Relaxed structures from a DFT study of the aqueous half-reaction [RuF2(OH)2(H2O)2] + e⁻ ⇌ [RuF2(OH)2(H2O)2]⁻

They can include metastable forms and fragments. Learned potentials proposed many of the starting structures.

A dissolved species (2 F, 6 H, 4 O and 1 Ru atoms, charge -1, doublet), relaxed in B3LYP-D4 in a continuum of water:
13
pbc="F F F"
Ru -0.13 -0.221 0.167
F -1.443 -1.579 -0.614
F -0.378 -1.155 1.971
O 1.506 -1.513 -0.247
O -1.762 1.057 0.628
O 1.184 1.023 0.995
O -0.011 0.675 -1.605
H 2.339 -1.149 0.099
H 1.664 -1.644 -1.198
H -2.606 0.575 0.596
H -1.855 1.769 -0.03
H 0.736 1.809 1.343
H 0.756 0.354 -2.104

A dissolved species (2 F, 6 H, 4 O and 1 Ru atoms, charge -1, doublet), relaxed in B3LYP-D4 in a continuum of water:
13
pbc="F F F"
Ru -0.001 0 0.001
F -1.266 1.346 0.802
F 1.26 -1.348 -0.804
O -1.508 -0.69 -1.327
O -0.537 -1.344 1.405
O 1.509 0.688 1.327
O 0.535 1.345 -1.402
H -1.229 -1.513 -1.766
H 1.264 1.901 -1.087
H -1.261 -1.904 1.087
H 1.239 1.517 1.76
H 1.656 0.063 2.058
H -1.66 -0.06 -2.053

A dissolved species (2 F, 6 H, 4 O and 1 Ru atoms, charge -1, doublet), relaxed in B3LYP-D4 in a continuum of water:
13
pbc="F F F"
Ru -0.074 -0.159 0.467
F 1.118 0.522 1.978
F -1.629 -0.356 1.773
O -0.61 1.935 0.185
O 0.491 -2.01 0.785
O -1.316 -0.622 -1.014
O 1.592 0.045 -0.881
H -1.495 2.138 0.532
H -0.625 2.226 -0.742
H -0.108 -2.397 1.443
H -0.837 -0.722 -1.851
H 2.16 -0.744 -0.862
H 1.332 0.143 -1.813

A dissolved species (2 F, 6 H, 4 O and 1 Ru atoms, charge -1, doublet), relaxed in B3LYP-D4 in a continuum of water:
13
pbc="F F F"
Ru -0.418 0.069 0.432
F -0.818 1.167 2.108
F -0.497 -1.674 1.492
O -0.109 1.766 -0.555
O 1.664 0.146 1.067
O -2.332 -0.037 0.001
O -0.023 -1.099 -1.326
H 1.761 0.783 1.795
H 0.359 -1.967 -1.112
H -0.025 1.601 -1.507
H -2.449 -0.517 -0.835
H 0.608 -0.686 -1.94
H 2.28 0.447 0.378

A dissolved species (2 F, 6 H, 4 O and 1 Ru atoms, charge -1, doublet), relaxed in B3LYP-D4 in a continuum of water:
13
pbc="F F F"
Ru 0.132 -0.016 0.228
F -1.043 -1.037 1.494
F 1.236 0.897 -1.176
O -0.565 -1.357 -1.323
O -1.559 1.331 -0.163
O 0.738 1.2 1.626
O 1.682 -1.291 0.596
H 0.142 -1.905 -1.703
H -1.013 -0.94 -2.078
H -2.351 1.044 0.322
H -1.384 2.231 0.158
H 1.569 0.85 1.988
H 2.416 -1.005 0.032

A dissolved species (2 F, 2 H, 2 O and 1 Ru atoms, charge -1, quartet), relaxed in B3LYP-D4 in a continuum of water:
7
pbc="F F F"
Ru 0.265 -0.416 0.003
F 1.876 -1.49 0.221
F -0.76 -2.025 -0.403
O 1.281 1.165 0.407
O -1.322 0.657 -0.202
H 0.761 1.985 0.407
H -2.101 0.123 -0.432

A dissolved species (2 F, 4 H, 3 O and 1 Ru atoms, charge -1, quartet), relaxed in B3LYP-D4 in a continuum of water:
10
pbc="F F F"
Ru -0.137 0.615 0.632
F 0.592 0.006 2.351
F 1.628 1.544 0.233
O -0.838 1.394 -0.995
O 0.811 -1.394 -0.464
O -1.903 -0.19 1.032
H -0.142 1.908 -1.439
H 1.669 -1.143 -0.844
H 0.266 -1.631 -1.232
H -1.946 -1.109 0.727

A dissolved species (2 F, 2 H, 2 O and 1 Ru atoms, charge -1, quartet), relaxed in B3LYP-D4 in a continuum of water:
7
pbc="F F F"
Ru 0.089 -0.249 0.113
F 1.803 -0.936 0.745
F -0.771 -1.936 0.585
O -1.594 0.439 -0.51
O 0.927 1.418 -0.351
H -2.332 -0.186 -0.429
H 1.878 1.449 -0.154

A dissolved species (2 F, 2 H, 2 O and 1 Ru atoms, charge -1, quartet), relaxed in B3LYP-D4 in a continuum of water:
7
pbc="F F F"
Ru 0.214 0.026 0.11
F 1.908 0.253 0.993
F -1.483 -0.193 -0.774
O 0.958 0.851 -1.489
O -0.498 -0.796 1.726
H -1.427 -1.07 1.657
H 0.328 0.929 -2.223

A dissolved species (2 F, 2 H, 2 O and 1 Ru atoms, charge -1, quartet), relaxed in B3LYP-D4 in a continuum of water:
7
pbc="F F F"
Ru 0.237 0.569 -0.079
F 1.334 1.781 0.988
F 0.217 1.898 -1.51
O -0.841 -0.574 -1.184
O 0.306 -0.696 1.365
H -1.099 -1.437 -0.825
H -0.154 -1.542 1.245

A dissolved species with 12 outer waters (2 F, 30 H, 16 O and 1 Ru atoms, charge -1, doublet), relaxed in B3LYP-D4 in a continuum of water:
49
pbc="F F F"
Ru -0.392 0.421 -0.015
F -1.473 2.096 -0.147
F 0.719 -1.287 0.096
O -1.737 -0.517 -1.358
O -1.547 -0.265 1.492
O 0.932 1.368 1.32
O 0.792 1.061 -1.518
H -1.296 -1.295 -1.776
H 1.596 1.463 -1.153
H -2.33 -0.707 1.129
H 0.486 2.083 1.848
H 1.322 0.752 2.009
H -2.033 0.075 -2.107
O -0.033 -2.528 -2.14
H 0.33 -2.265 -1.263
H 0.454 -1.937 -2.768
O -0.339 -1.799 3.298
H -0.203 -2.677 2.912
H -0.811 -1.272 2.589
O -2.535 1.117 -3.315
H -2.617 0.667 -4.169
H -1.754 1.725 -3.41
O 0.256 -5.202 -2.717
H 0.139 -4.243 -2.509
H -0.646 -5.546 -2.801
O -0.341 2.695 -3.265
H 0.21 2.671 -4.061
H 0.132 2.112 -2.599
O 1.905 -0.211 3.219
H 1.178 -0.875 3.294
H 2.691 -0.696 2.872
O 3.286 -1.036 -0.46
H 3.428 -0.131 -0.775
H 2.315 -1.09 -0.284
O -2.335 1.445 3.326
H -2.035 0.743 2.668
H -2.443 0.993 4.176
O 1.284 -0.587 -3.545
H 0.777 -0.235 -4.291
H 1.121 0.059 -2.795
O -3.752 2.609 1.15
H -2.943 2.423 0.619
H -3.504 2.277 2.034
O 4.12 -1.454 2.112
H 3.913 -1.277 1.159
H 4.93 -0.953 2.293
O -0.332 3.207 2.841
H -1.071 2.62 3.145
H 0.184 3.402 3.638

A dissolved species with 12 outer waters (2 F, 30 H, 16 O and 1 Ru atoms, charge -1, doublet), relaxed in B3LYP-D4 in a continuum of water:
49
pbc="F F F"
Ru -0.244 -0.268 -0.379
F -2.026 0.653 -0.08
F 1.554 -1.199 -0.638
O -0.996 -0.878 -2.259
O -0.974 -1.968 0.422
O 0.383 0.326 1.527
O 0.544 1.388 -1.221
H -0.652 -1.773 -2.547
H 1.412 1.582 -0.834
H -1.881 -2.146 0.131
H 0.472 1.312 1.69
H 1.212 -0.127 1.806
H -0.692 -0.247 -2.962
O 2.376 -1.538 1.894
H 2.22 -1.558 0.923
H 1.642 -2.078 2.264
O 0.174 1.013 -3.815
H 0.43 1.285 -2.889
H -0.402 1.721 -4.139
O 0.153 -4.242 -0.482
H 1.071 -4.272 -0.173
H -0.214 -3.391 -0.112
O -0.314 3.884 -1.413
H -0.049 2.916 -1.415
H -0.434 4.134 -2.341
O -3.283 0.027 2.264
H -2.788 0.218 1.44
H -2.604 -0.239 2.922
O 0.365 2.917 2.029
H 0.961 3.459 1.463
H -0.533 3.084 1.652
O 0.055 -3.215 -3.045
H 0.951 -2.829 -3.182
H 0.124 -3.682 -2.177
O 2.428 -1.767 -3.056
H 3.256 -2.261 -2.968
H 2.173 -1.519 -2.132
O 1.823 4.478 0.22
H 1.86 5.411 0.48
H 1.095 4.423 -0.443
O -1.41 -0.772 4.223
H -0.915 -1.509 3.788
H -1.873 -1.184 4.968
O -2.044 3.219 0.682
H -1.6 3.634 -0.087
H -2.095 2.269 0.421
O -0.041 -2.653 2.77
H -0.2 -3.596 2.926
H -0.469 -2.443 1.883
